Relaxed structures: Fm-3m KI(100) on F-43m GaAs(100)

5 cells of KI(100) on 8 of GaAs(100), with [031] along [001]; the film is strained by +1.9% and +1.9% in the plane and −0.2% along its normal. The learned potential PET-MAD placed the film on the substrate, for up to three pairs of terminations. DFT then relaxed up to 6 Å on each side of the interface, with the rest of the substrate held and the rest of the film rigid, and the same atoms of each slab alone.

The interface (64 As, 64 Ga, 30 I and 30 K atoms), relaxed in r2SCAN+rVV10:
188
Lattice="7.9899 7.9899 0 -7.9899 7.9899 0 0 0 56" pbc="T T F"
Ga 0.001 -0.001 7.465
Ga -3.994 3.994 7.465
Ga 3.996 3.994 7.465
Ga 0.001 7.989 7.465
As -0.006 2.286 7.56
As -0.003 5.703 7.559
As -4.001 6.281 7.56
As 3.989 6.281 7.56
As -3.998 9.698 7.559
As 3.992 9.698 7.559
As -0.006 10.276 7.56
As -0.003 13.692 7.559
Ga 1.994 1.995 9.067
Ga -2.001 5.99 9.067
Ga 1.993 5.991 9.066
Ga 5.989 5.99 9.067
Ga -2.002 9.986 9.066
Ga 1.994 9.985 9.067
Ga 5.987 9.986 9.066
Ga 1.993 13.981 9.066
As -2 3.992 10.515
As 1.999 3.991 10.514
As -5.995 7.987 10.515
As -1.996 7.986 10.514
As 1.995 7.987 10.515
As 5.994 7.986 10.514
As -2 11.982 10.515
As 1.999 11.981 10.514
Ga 0 0 11.922
Ga -3.995 3.995 11.922
Ga 0 3.995 11.922
Ga 3.995 3.995 11.922
Ga -3.995 7.99 11.922
Ga 0 7.99 11.922
Ga 3.995 7.99 11.922
Ga 0 11.985 11.922
As 0 1.998 13.335
As -3.995 5.992 13.335
As 0 5.992 13.335
As 3.995 5.992 13.335
As -3.995 9.987 13.335
As 0 9.987 13.335
As 3.995 9.987 13.335
As 0 13.982 13.335
Ga -1.998 1.998 14.747
Ga 1.997 1.997 14.747
Ga -5.992 5.992 14.747
Ga -1.998 5.992 14.747
Ga 1.998 5.992 14.747
Ga 5.992 5.992 14.747
Ga -1.997 9.987 14.747
Ga 1.998 9.987 14.747
As -1.998 3.995 16.16
As 1.998 3.995 16.16
As -5.992 7.99 16.16
As -1.998 7.99 16.16
As 1.997 7.99 16.16
As 5.992 7.99 16.16
As -1.998 11.985 16.16
As 1.997 11.985 16.16
Ga 0 0 17.572
Ga -3.995 3.995 17.572
Ga 0 3.995 17.572
Ga 3.995 3.995 17.572
Ga -3.995 7.99 17.572
Ga 0 7.99 17.572
Ga 3.995 7.99 17.572
Ga 0 11.985 17.572
As 0 1.998 18.984
As -3.995 5.992 18.984
As 0 5.992 18.984
As 3.995 5.992 18.984
As -3.995 9.987 18.984
As 0 9.987 18.984
As 3.995 9.987 18.984
As 0 13.982 18.984
Ga -1.998 1.998 20.397
Ga 1.997 1.997 20.397
Ga -5.992 5.992 20.397
Ga -1.998 5.992 20.397
Ga 1.998 5.992 20.397
Ga 5.992 5.992 20.397
Ga -1.997 9.987 20.397
Ga 1.998 9.987 20.397
As -1.998 3.995 21.809
As 1.998 3.995 21.809
As -5.992 7.99 21.809
As -1.998 7.99 21.809
As 1.997 7.99 21.809
As 5.992 7.99 21.809
As -1.998 11.985 21.809
As 1.997 11.985 21.809
Ga -0.002 0.014 23.227
Ga -3.993 4.018 23.216
Ga 0.002 3.993 23.218
Ga -3.997 7.997 23.217
Ga -0.002 7.972 23.216
Ga 3.998 7.985 23.219
Ga -3.993 11.976 23.228
Ga -0.004 11.994 23.218
As 0.013 2.01 24.645
As -3.98 6.012 24.625
As -0.017 5.978 24.626
As 3.982 5.988 24.64
As -4.011 9.98 24.645
As -0.027 9.981 24.603
As 4.019 9.998 24.604
As 0.009 13.992 24.639
Ga 1.996 9.993 25.982
Ga -1.981 2.029 26.068
Ga 1.996 2.002 26.103
Ga -5.953 6.023 26.059
Ga -1.999 5.997 26.077
Ga 1.954 5.97 26.062
Ga 5.991 5.997 26.065
Ga -2.016 9.964 26.068
As 1.707 8.022 27.518
Ga 3.983 7.984 27.51
Ga 0.008 12 27.513
As 2.284 11.965 27.517
As -2.298 4.024 27.569
As 2.229 4.013 27.585
As -6.229 7.979 27.583
As -1.703 7.97 27.569
As 6.267 8.014 27.587
As -2.275 11.969 27.587
Ga -0.041 3.829 28.148
Ga -3.96 8.162 28.146
I -0.232 2.797 30.808
I -3.778 9.171 30.814
K 2.906 4.538 30.925
K -2.01 5.978 30.902
K -6.917 7.426 30.918
K 4.321 9.196 30.988
K -0.345 10.75 30.983
I 5.983 5.984 31.187
I 1.113 7.528 31.267
I 2.857 12.418 31.27
K -0.403 2.806 34.518
I 2.794 4.321 34.486
I -2.011 5.97 34.488
I -6.813 7.622 34.485
K -3.616 9.134 34.52
I 4.423 9.192 34.513
I -0.455 10.742 34.512
K 1.207 7.559 34.612
K 2.756 12.369 34.613
K -2.011 13.962 34.579
I -0.407 2.77 38.028
K 2.789 4.368 38.028
K -2.005 5.966 38.028
K -6.798 7.564 38.028
I 1.191 7.564 38.028
I -3.603 9.162 38.028
K 4.387 9.162 38.028
K -0.407 10.76 38.028
I 2.789 12.358 38.028
I -2.004 13.956 38.028
K -0.407 2.77 41.529
I 2.789 4.368 41.529
I -2.005 5.966 41.529
I -6.798 7.564 41.529
K 1.191 7.564 41.529
K -3.603 9.162 41.529
I 4.387 9.162 41.529
I -0.407 10.76 41.529
K 2.789 12.358 41.529
K -2.004 13.956 41.529
I -0.411 2.771 45.02
K 2.802 4.377 45.035
K -1.992 5.975 45.035
K -6.786 7.573 45.035
I 1.188 7.565 45.02
I -3.606 9.163 45.02
K 4.4 9.171 45.035
K -0.394 10.769 45.035
I 2.786 12.359 45.02
I -2.009 13.957 45.02
K -0.404 2.772 48.495
I 2.792 4.369 48.535
I -2.002 5.967 48.535
I -6.796 7.565 48.535
K 1.194 7.566 48.495
K -3.6 9.164 48.495
I 4.39 9.163 48.535
I -0.404 10.761 48.535
K 2.792 12.359 48.495
K -2.001 13.957 48.495

The strained slab of Fm-3m KI(100) alone (30 I and 30 K atoms), relaxed in r2SCAN+rVV10:
60
Lattice="7.9899 7.9899 0 -7.9899 7.9899 0 0 0 30.72" pbc="T T F"
I -0.392 2.773 6.612
I 1.203 7.566 6.61
I -3.594 9.164 6.609
I 2.8 12.364 6.606
I -1.993 13.961 6.602
K 2.802 4.365 6.669
K -1.99 5.968 6.67
K -6.793 7.562 6.669
K 4.398 9.166 6.672
K -0.393 10.76 6.663
K -0.394 2.771 10.107
I 2.801 4.375 10.13
I -1.994 5.97 10.129
I -6.787 7.571 10.13
K 1.202 7.567 10.101
K -3.591 9.163 10.103
I 4.396 9.165 10.13
I -0.394 10.767 10.128
K 2.804 12.36 10.103
K -1.992 13.955 10.101
I -0.402 2.764 13.611
K 2.794 4.361 13.611
K -2 5.959 13.611
K -6.794 7.557 13.611
I 1.196 7.557 13.611
I -3.598 9.155 13.611
K 4.392 9.155 13.611
K -0.402 10.753 13.611
I 2.794 12.351 13.611
I -2 13.949 13.611
K -0.402 2.764 17.112
I 2.794 4.361 17.112
I -2 5.959 17.112
I -6.794 7.557 17.112
K 1.196 7.557 17.112
K -3.598 9.155 17.112
I 4.392 9.155 17.112
I -0.402 10.753 17.112
K 2.794 12.351 17.112
K -2 13.949 17.112
I -0.406 2.764 20.603
K 2.806 4.37 20.618
K -1.988 5.968 20.618
K -6.782 7.566 20.618
I 1.192 7.558 20.603
I -3.602 9.156 20.603
K 4.404 9.164 20.618
K -0.39 10.762 20.618
I 2.79 12.352 20.603
I -2.004 13.95 20.603
K -0.399 2.765 24.078
I 2.796 4.362 24.118
I -1.998 5.96 24.118
I -6.792 7.558 24.118
K 1.199 7.559 24.078
K -3.595 9.157 24.078
I 4.394 9.156 24.118
I -0.4 10.754 24.118
K 2.797 12.353 24.078
K -1.997 13.951 24.078

The interface (64 As, 64 Ga, 30 I and 30 K atoms), relaxed in r2SCAN+rVV10:
188
Lattice="7.9899 7.9899 0 -7.9899 7.9899 0 0 0 57.6" pbc="T T F"
As 0.002 5.972 6.872
As -3.993 9.967 6.872
As 3.997 9.967 6.872
As 0.002 13.962 6.872
Ga -1.498 5.989 8.657
Ga 1.494 5.989 8.664
Ga -5.493 9.984 8.657
Ga -2.501 9.984 8.664
Ga 2.497 9.984 8.657
Ga 5.489 9.984 8.664
Ga -1.498 13.979 8.657
Ga 1.494 13.979 8.664
As -1.999 3.994 9.984
As 1.998 3.991 9.985
As -5.993 7.989 9.984
As -1.997 7.986 9.985
As 1.996 7.989 9.984
As 5.993 7.986 9.985
As -1.998 11.984 9.984
As 1.998 11.981 9.985
Ga 0 0.022 11.417
Ga -3.995 4.017 11.417
Ga -0.001 3.974 11.416
Ga 3.995 4.017 11.417
Ga -3.996 7.969 11.416
Ga 0 8.012 11.417
Ga 3.994 7.969 11.416
Ga -0.001 11.964 11.416
As 0 1.998 12.832
As -3.995 5.992 12.832
As 0 5.992 12.832
As 3.995 5.992 12.832
As -3.995 9.987 12.832
As 0 9.987 12.832
As 3.995 9.987 12.832
As 0 13.982 12.832
Ga -1.998 1.998 14.244
Ga 1.997 1.997 14.244
Ga -5.992 5.992 14.244
Ga -1.998 5.992 14.244
Ga 1.998 5.992 14.244
Ga 5.992 5.992 14.244
Ga -1.997 9.987 14.244
Ga 1.998 9.987 14.244
As -1.998 3.995 15.657
As 1.998 3.995 15.657
As -5.992 7.99 15.657
As -1.998 7.99 15.657
As 1.997 7.99 15.657
As 5.992 7.99 15.657
As -1.998 11.985 15.657
As 1.997 11.985 15.657
Ga 0 0 17.069
Ga -3.995 3.995 17.069
Ga 0 3.995 17.069
Ga 3.995 3.995 17.069
Ga -3.995 7.99 17.069
Ga 0 7.99 17.069
Ga 3.995 7.99 17.069
Ga 0 11.985 17.069
As 0 1.998 18.482
As -3.995 5.992 18.482
As 0 5.992 18.482
As 3.995 5.992 18.482
As -3.995 9.987 18.482
As 0 9.987 18.482
As 3.995 9.987 18.482
As 0 13.982 18.482
Ga -1.998 1.998 19.894
Ga 1.997 1.997 19.894
Ga -5.992 5.992 19.894
Ga -1.998 5.992 19.894
Ga 1.998 5.992 19.894
Ga 5.992 5.992 19.894
Ga -1.997 9.987 19.894
Ga 1.998 9.987 19.894
As -1.998 3.995 21.306
As 1.998 3.995 21.306
As -5.992 7.99 21.306
As -1.998 7.99 21.306
As 1.997 7.99 21.306
As 5.992 7.99 21.306
As -1.998 11.985 21.306
As 1.997 11.985 21.306
Ga 0 0 22.719
Ga -3.995 3.995 22.719
Ga 0 3.995 22.719
Ga 3.995 3.995 22.719
Ga -3.995 7.99 22.719
Ga 0 7.99 22.719
Ga 3.995 7.99 22.719
Ga 0 11.985 22.719
As 0.01 2.009 24.14
As -4.008 5.995 24.144
As -0.004 5.991 24.109
As 3.975 5.987 24.136
As -3.984 9.987 24.118
As 0.02 9.977 24.139
As 4.014 9.988 24.123
As -0.006 13.983 24.125
Ga -1.977 5.99 25.529
Ga 1.958 5.98 25.549
Ga -5.961 9.995 25.542
Ga -2.001 9.975 25.533
Ga 2.04 9.978 25.549
Ga -1.999 13.977 25.53
Ga -2.001 2.015 25.554
Ga 1.964 13.988 25.564
As 5.999 7.989 26.939
As -2.01 11.969 26.943
As -1.977 4.026 26.992
As 1.987 3.993 27.013
As -5.981 8.024 26.985
As -1.963 7.974 26.971
As 2.023 7.963 26.995
As 2.006 11.969 26.974
Ga -0.015 0.474 28.302
Ga 4.013 4.487 28.311
Ga -3.988 4.556 28.29
Ga -3.964 7.432 28.271
Ga 4.045 7.496 28.319
Ga 0.03 8.53 28.297
Ga -0.015 11.476 28.268
Ga -0.009 3.453 28.354
As 4.671 5.984 29.984
As -0.406 1.943 30.087
As -4.366 6.005 30.078
As -0.07 10.005 30.075
I -3.356 10.408 33.048
K -1.769 7.234 33.115
I 6.325 7.214 33.137
K -6.52 8.856 33.111
I -0.158 4.091 33.157
K 3.069 5.608 33.165
I 1.499 8.763 33.229
K 4.702 10.375 33.168
K -0.148 11.953 33.183
I -4.958 5.564 33.344
I -1.717 7.205 36.641
K 6.293 7.195 36.648
I -6.504 8.804 36.634
K -3.313 10.387 36.611
K -0.111 4.016 36.652
K -4.903 5.599 36.744
I 3.1 5.591 36.658
K 1.491 8.784 36.679
I 4.692 10.387 36.66
I -0.118 11.983 36.662
I -0.107 3.997 40.153
I -4.901 5.595 40.153
K 3.089 5.595 40.153
K -1.705 7.193 40.153
I 6.285 7.193 40.153
K -6.499 8.791 40.153
I 1.491 8.791 40.153
I -3.303 10.389 40.153
K 4.687 10.389 40.153
K -0.107 11.987 40.153
K -0.107 3.997 43.654
K -4.901 5.595 43.654
I 3.089 5.595 43.654
I -1.705 7.193 43.654
K 6.285 7.193 43.654
I -6.499 8.791 43.654
K 1.491 8.791 43.654
K -3.303 10.389 43.654
I 4.687 10.389 43.654
I -0.107 11.987 43.654
I -0.111 3.998 47.145
I -4.905 5.596 47.145
I 6.281 7.194 47.145
I 1.487 8.791 47.145
I -3.307 10.389 47.145
K 3.101 5.604 47.161
K -1.693 7.202 47.161
K -6.487 8.8 47.161
K 4.699 10.398 47.161
K -0.095 11.996 47.161
K -0.104 3.998 50.621
K -4.898 5.596 50.621
K 6.288 7.194 50.621
K 1.494 8.792 50.621
K -3.3 10.39 50.621
I 3.091 5.596 50.661
I -1.702 7.194 50.661
I -6.496 8.792 50.661
I 4.689 10.39 50.661
I -0.105 11.988 50.661
